Relaxed structures: Au(111) on PbWO4(101) (scheelite structure)

The metal film is strained to fit the substrate, and the learned potential PET-MAD placed it. DFT then relaxed the substrate's upper half and the film's two nearest planes, with the rest of the film rigid.

The substrate's slab alone (48 O, 12 Pb and 12 W atoms), relaxed in r2SCAN+rVV10:
72
Lattice="-9.1961 -5.0349 0 2.9187 -10.0697 0 0 0 29.2776" pbc="T T F"
O -6.063 -11.206 5.5
O -3.971 -6.171 5.5
O -1.878 -1.137 5.5
Pb -3.567 -10.464 5.634
Pb -8.578 -5.429 5.634
Pb -1.475 -5.429 5.634
O -1.69 -11.973 6.036
O -6.701 -6.939 6.036
O 0.403 -6.939 6.036
O -1.52 -9.177 6.412
O -6.531 -4.143 6.412
O 0.573 -4.143 6.412
W -7.135 -11.947 6.676
W -5.043 -6.912 6.676
W -2.951 -1.877 6.676
O -6.559 -13.661 6.915
O -4.467 -8.626 6.915
O -2.374 -3.591 6.915
O -4.127 -11.619 7.589
O -2.034 -6.584 7.589
O 0.058 -1.549 7.589
W -3.546 -13.312 7.921
W -1.454 -8.277 7.921
W 0.639 -3.242 7.921
O -7.024 -11.069 8.241
O 0.08 -11.069 8.241
O -4.931 -6.034 8.241
O -6.93 -8.171 8.644
O 0.174 -8.171 8.644
O -4.838 -3.136 8.644
O -2.475 -9.197 9.067
O -7.486 -4.162 9.067
O -0.382 -4.162 9.067
Pb -5.011 -9.726 9.182
Pb 2.092 -9.726 9.182
Pb -2.919 -4.692 9.182
Pb -1.376 -11.193 10.389
Pb -6.387 -6.158 10.389
Pb 0.717 -6.158 10.389
O -3.955 -11.867 10.479
O -1.863 -6.832 10.479
O 0.23 -1.797 10.479
O -6.629 -12.804 10.931
O -4.537 -7.77 10.931
O -2.444 -2.735 10.931
O -6.507 -9.906 11.332
O 0.597 -9.906 11.332
O -4.415 -4.871 11.332
W -4.988 -12.722 11.645
W -2.896 -7.687 11.645
W -0.803 -2.653 11.645
O -2.322 -9.381 11.99
O -7.333 -4.346 11.99
O -0.229 -4.346 11.99
O -1.946 -12.34 12.655
O -6.957 -7.305 12.655
O 0.147 -7.305 12.655
W -6.377 -9.011 12.89
W 0.727 -9.011 12.89
W -4.284 -3.977 12.89
O -4.883 -11.781 13.133
O -2.791 -6.746 13.133
O -0.698 -1.711 13.133
O -4.711 -8.983 13.52
O 2.393 -8.983 13.52
O -2.618 -3.949 13.52
Pb -2.887 -10.529 13.933
Pb -7.898 -5.494 13.933
Pb -0.795 -5.494 13.933
O -7.438 -9.752 14.068
O -0.334 -9.752 14.068
O -5.346 -4.717 14.068

The strained film alone (56 Au atoms), relaxed in r2SCAN+rVV10:
56
Lattice="-9.1961 -5.0349 0 2.9187 -10.0697 0 0 0 29.2776" pbc="T T F"
Au -4.603 -12.603 16.525
Au -6.094 -10.085 16.525
Au -3.05 -10.085 16.525
Au -0.005 -10.085 16.525
Au -7.585 -7.568 16.525
Au -4.541 -7.568 16.525
Au -1.496 -7.568 16.525
Au 1.548 -7.568 16.525
Au -9.076 -5.051 16.525
Au -6.031 -5.051 16.525
Au -2.987 -5.051 16.525
Au 0.058 -5.051 16.525
Au -4.478 -2.533 16.525
Au -1.433 -2.533 16.525
Au -6.113 -13.397 18.817
Au -4.559 -10.88 18.817
Au -1.515 -10.88 18.817
Au -6.05 -8.362 18.817
Au -3.005 -8.362 18.817
Au 0.039 -8.362 18.817
Au -7.541 -5.845 18.817
Au -4.496 -5.845 18.817
Au -1.452 -5.845 18.817
Au 1.593 -5.845 18.817
Au -5.987 -3.328 18.817
Au -2.942 -3.328 18.817
Au 0.102 -3.328 18.817
Au -1.389 -0.81 18.817
Au -6.067 -11.688 21.08
Au -3.022 -11.688 21.08
Au -7.558 -9.17 21.08
Au -4.513 -9.17 21.08
Au -1.469 -9.17 21.08
Au 1.576 -9.17 21.08
Au -6.004 -6.653 21.08
Au -2.96 -6.653 21.08
Au 0.085 -6.653 21.08
Au -7.495 -4.135 21.08
Au -4.45 -4.135 21.08
Au -1.406 -4.135 21.08
Au -2.897 -1.618 21.08
Au 0.148 -1.618 21.08
Au -4.555 -12.527 23.447
Au -6.046 -10.009 23.447
Au -3.001 -10.009 23.447
Au 0.043 -10.009 23.447
Au -7.537 -7.492 23.447
Au -4.492 -7.492 23.447
Au -1.448 -7.492 23.447
Au 1.597 -7.492 23.447
Au -9.027 -4.974 23.447
Au -5.983 -4.974 23.447
Au -2.939 -4.974 23.447
Au 0.106 -4.974 23.447
Au -4.429 -2.457 23.447
Au -1.385 -2.457 23.447
